Relaxed crystal structures

InSbS2 (R-3m), relaxed in r2SCAN+rVV10:
{"group": "R-3m", "cell": {"a": 3.701, "c": 24.877}, "sites": [["In", "3a", 0, 0, 0], ["Sb", "3b", 0, 0, 0.5], ["S", "6c", 0, 0, 0.3926]]}

InSbS2 (P21/m), relaxed in r2SCAN+rVV10:
{"group": "P2_1/m", "cell": {"a": 6.551, "b": 3.913, "c": 8.035, "beta": 87.52}, "sites": [["In", "2e", 0.7775, 0.25, -0.018], ["Sb", "2e", 0.3436, 0.25, 0.5382], ["S", "2e", 0.0676, 0.25, 0.1909], ["S", "2e", 0.4223, 0.25, 0.8385]]}

La3SbS6 (Cmc21), relaxed in r2SCAN+rVV10:
{"group": "Cmc2_1", "cell": {"a": 11.065, "b": 13.846, "c": 7.078}, "sites": [["La", "4a", 0, 0.0998, 0], ["La", "8b", 0.186, 0.3979, 0.0814], ["Sb", "4a", 0, 0.326, 0.6091], ["S", "4a", 0, 0.2699, 0.2306], ["S", "4a", 0, 0.4849, 0.8358], ["S", "8b", 0.162, 0.2412, 0.7846], ["S", "8b", 0.1638, 0.024, 0.2892]]}

Ca2Sb2S5 (P21/c), relaxed in r2SCAN+rVV10:
{"group": "P2_1/c", "cell": {"a": 15.04, "b": 5.689, "c": 11.33, "beta": 111.17}, "sites": [["Ca", "4e", 0.1059, 0.2211, 0.3068], ["Ca", "4e", 0.3342, 0.231, 0.1672], ["Sb", "4e", 0.124, 0.7421, 0.5721], ["Sb", "4e", 0.3846, 0.6596, 0.9467], ["S", "4e", 0.0976, 0.7225, 0.2754], ["S", "4e", 0.1209, 0.191, 0.0633], ["S", "4e", 0.2983, 0.7309, 0.1581], ["S", "4e", 0.3044, 0.2206, 0.4033], ["S", "4e", 0.4998, 0.0111, 0.6534]]}

Na3SbS4 (P-421c), relaxed in r2SCAN+rVV10:
{"group": "P-42_1c", "cell": {"a": 7.066, "c": 7.273}, "sites": [["Na", "4d", 0, 0.5, 0.4271], ["Na", "2a", 0, 0, 0], ["Sb", "2b", 0, 0, 0.5], ["S", "8e", 0.2882, 0.3275, 0.1824]]}

InSbS4 (I-4), relaxed in r2SCAN+rVV10:
{"group": "I-4", "cell": {"a": 5.667, "c": 10.155}, "sites": [["In", "2a", 0, 0, 0], ["Sb", "2c", 0, 0.5, 0.25], ["S", "8g", 0.2619, 0.2712, 0.1236]]}

La3SbS6 (P21), relaxed in r2SCAN+rVV10:
{"group": "P2_1", "cell": {"a": 8.779, "b": 7.047, "c": 8.899, "beta": 102.74}, "sites": [["La", "2a", 0.1007, 0, 0.8997], ["La", "2a", 0.5822, 0.0906, 0.7815], ["La", "2a", 0.2038, 0.0715, 0.4146], ["Sb", "2a", 0.364, 0.604, 0.7116], ["S", "2a", 0.2546, 0.2319, 0.7133], ["S", "2a", 0.4827, 0.824, 0.5209], ["S", "2a", 0.4145, 0.8207, 0.9438], ["S", "2a", 0.1073, 0.7457, 0.6118], ["S", "2a", 0.1908, 0.2892, 0.1444], ["S", "2a", 0.8649, 0.2886, 0.8159]]}
